Relaxed point defects in KCdCl3 (Pnma)

Each is one defect in a periodic cell, named by the atoms that it adds and removes. Nearby atoms may have rearranged, and its site needn't be the most stable one. Unless it was free, the lattice is the bulk crystal's, which may come from another functional.

One interstitial H atom (Cd12Cl36HK12, charge +1), relaxed in r2SCAN+rVV10:
61
Lattice="8.6943 3.9816 0 -8.6943 7.9633 0 0 0 14.473" pbc="T T T"
Cl 5.844 4.987 0.093
Cl -2.953 5.01 0.16
Cl -2.94 8.924 0.191
Cd 1.57 1.04 0.871
Cd 1.502 4.999 0.853
Cd 1.496 8.968 0.853
Cl -0.173 2.975 1.486
Cl -0.194 6.977 1.534
Cl -0.181 11.032 1.456
K 5.016 2.996 2.549
K -3.703 6.96 2.599
K 4.984 6.967 2.563
Cl 2.568 4.962 3.121
Cl 2.55 8.965 3.127
Cl -6.107 8.968 3.154
Cl 6.916 4.983 4.124
Cl -1.76 8.951 4.125
Cl -1.816 4.96 4.17
K 0.619 2.989 4.691
K 0.648 6.945 4.727
K 0.648 10.951 4.705
Cl 4.158 2.968 5.651
Cl 4.073 6.923 5.774
Cl -4.599 6.98 5.771
Cd -2.923 4.967 6.423
Cd 5.808 4.962 6.381
Cd -2.854 8.926 6.39
Cl 1.368 1.019 7.189
Cl 1.375 4.885 7.249
Cl 1.398 8.944 7.156
Cl -1.441 10.928 7.34
Cl -1.493 2.964 7.386
Cl -1.439 6.952 7.376
Cd 2.924 2.933 7.93
Cd 2.848 6.95 8.105
Cd -5.852 6.952 8.101
Cl 4.498 4.872 8.786
Cl -4.158 4.971 8.779
Cl -4.17 8.996 8.771
K -0.828 0.933 9.693
K -0.737 5.012 9.78
K -0.614 8.946 9.794
Cl 1.782 6.918 10.376
Cl -6.929 7.042 10.37
Cl 1.683 2.939 10.581
Cl -2.543 3.005 11.377
Cl 6.162 2.983 11.415
Cl -2.533 6.967 11.404
H 1.092 2.136 11.617
K -5.022 4.99 11.931
K 3.773 5.031 11.998
K -4.84 8.904 11.993
Cl 0.32 1.169 12.81
Cl 0.225 4.999 12.988
Cl 0.22 8.975 12.987
Cd -1.513 3.074 13.676
Cd -1.458 6.966 13.684
Cd -1.523 10.867 13.698
Cl 2.978 3.009 14.332
Cl -5.778 6.998 14.345
Cl 2.956 6.98 14.371

One interstitial H atom (Cd12Cl36HK12, charge -1), loosely relaxed in r2SCAN+rVV10:
61
Lattice="8.6943 3.9816 0 -8.6943 7.9633 0 0 0 14.473" pbc="T T T"
Cl 5.737 4.976 0.134
Cd 1.444 5 0.811
Cd 1.453 8.919 0.807
Cd 1.569 0.984 1.189
Cl -0.537 3.505 1.503
Cl -0.269 6.965 1.482
Cl -0.5 10.448 1.504
H 0.323 1.029 2.373
K 5.191 3.014 2.53
K -3.454 6.902 2.491
K 5.077 7.003 2.531
Cl 2.644 4.999 3.058
Cl 2.649 8.944 3.057
Cl -5.483 8.917 3.308
Cl 6.908 5.018 4.222
Cl -1.704 4.959 4.28
Cl -1.679 8.938 4.277
K 0.793 2.877 4.45
K 0.77 11.059 4.464
K 0.72 6.958 4.659
Cl 4.15 6.971 5.748
Cl 4.171 3.025 5.78
Cl -4.512 6.907 5.791
Cd -2.836 4.963 6.518
Cd 5.845 4.978 6.498
Cd -2.87 8.957 6.467
Cl 1.407 0.994 7.05
Cl 1.386 4.957 7.054
Cl 1.391 8.964 7.059
Cl -1.416 2.967 7.487
Cl -1.41 6.97 7.479
Cl -1.417 10.956 7.47
Cd 2.83 2.987 8.046
Cd -5.862 6.958 8.038
Cd 2.818 6.958 8.028
Cl -4.189 4.942 8.797
Cl 4.507 4.988 8.802
Cl -4.186 8.964 8.768
K -0.676 4.974 9.815
K -0.679 8.967 9.804
K -0.685 0.994 9.88
Cl 1.745 2.981 10.326
Cl -6.952 6.98 10.314
Cl 1.752 6.955 10.306
Cl -2.634 6.976 11.276
Cl -2.615 2.982 11.382
Cl 6.076 2.98 11.389
K -5.065 4.993 11.913
K 3.664 4.958 11.965
K -5.104 8.953 11.976
Cl 0.194 5.021 12.873
Cl 0.201 8.907 12.866
Cl 0.171 0.998 13.021
Cd -1.475 2.991 13.646
Cd -1.529 6.971 13.564
Cd -1.464 10.936 13.647
Cl 2.902 6.955 14.315
Cl 2.819 2.948 14.408
Cl -3.096 5.044 14.417
Cl -5.922 7.009 14.381
Cl -3.072 8.897 14.434

One interstitial H atom (Cd12Cl36HK12, atomic moments summing to 0.6 μB), loosely relaxed in r2SCAN+rVV10:
61
Lattice="8.6943 3.9816 0 -8.6943 7.9633 0 0 0 14.473" pbc="T T T"
Cl 5.751 4.964 0.148
Cl -2.959 5.009 0.182
Cl -2.952 8.928 0.173
Cd 1.512 4.977 0.831
Cd 1.494 8.963 0.825
Cd 1.515 0.999 0.88
Cl -0.184 2.982 1.53
Cl -0.182 6.973 1.524
Cl -0.205 10.965 1.506
K 5.022 2.988 2.582
K -3.694 6.968 2.603
K 4.999 6.974 2.587
Cl 2.58 4.972 3.086
Cl -6.11 8.965 3.129
Cl 2.567 8.967 3.086
Cl -1.758 4.974 4.124
Cl 6.937 4.991 4.146
Cl -1.788 8.952 4.145
K 0.643 6.998 4.683
K 0.636 10.928 4.705
K 0.686 2.992 4.76
Cl 4.142 2.995 5.67
Cl -4.581 6.933 5.713
Cl 4.155 6.995 5.704
Cd -2.867 4.981 6.391
Cd 5.808 4.983 6.394
Cd -2.939 8.937 6.399
Cl 1.39 5.123 7.046
Cl 1.363 0.883 7.091
Cl 1.408 8.962 7.148
Cl -1.375 3.014 7.316
Cl -1.436 6.972 7.326
Cl -1.482 10.907 7.352
Cd 2.871 3.013 8.062
Cd -5.851 6.968 8.096
Cd 2.871 6.978 8.074
Cl -4.139 4.98 8.757
Cl 4.686 5.165 8.764
Cl -4.081 8.801 8.782
K -0.788 0.935 9.659
K -0.685 4.997 9.701
K -0.647 8.931 9.758
Cl 1.77 6.92 10.367
Cl -6.956 6.997 10.385
Cl 1.6 2.841 10.743
Cl -2.499 3.005 11.427
Cl 6.14 2.97 11.411
Cl -2.505 6.914 11.414
H 1.021 2.328 11.851
K -5.016 4.971 11.902
K 3.774 5.014 11.916
K -4.845 8.858 11.932
Cl 0.154 0.978 13.032
Cl 0.201 4.982 13.012
Cl 0.197 8.973 12.984
Cd -1.541 3.032 13.744
Cd -1.458 6.968 13.694
Cd -1.536 10.893 13.703
Cl 2.933 2.965 14.3
Cl -5.776 6.983 14.339
Cl 2.944 6.971 14.334
